Relaxed surfaces of InSb (F-43m)

Miller indices refer to the conventional cell with roughly a = 6.5 Å. A slab's termination, or an adsorbate's site, needn't be the most stable one. Unless it was free, the lattice is the bulk crystal's, which may come from another functional.

A (110) slab (10 In and 10 Sb atoms), relaxed in r2SCAN+rVV10 with the first 4 atoms held:
20
Lattice="4.6112 0 0 0 6.5212 0 0 0 35.0903" pbc="T T F"
In 0 0 16.392
Sb 2.306 1.63 16.392
In 2.306 3.261 18.698
Sb 0 4.891 18.698
Sb 2.306 1.849 6.872
In 0 0.486 7.722
In 2.306 3.22 9.362
Sb 0 4.862 9.52
Sb 2.306 1.644 11.74
In 0 0.003 11.82
In 2.306 3.247 14.069
Sb 0 4.878 14.104
Sb 2.306 1.617 20.986
In 0 6.507 21.022
In 2.306 3.264 23.27
Sb 0 4.905 23.35
Sb 2.306 1.602 25.57
In 0 6.481 25.729
In 2.306 3.747 27.369
Sb 0 5.11 28.219
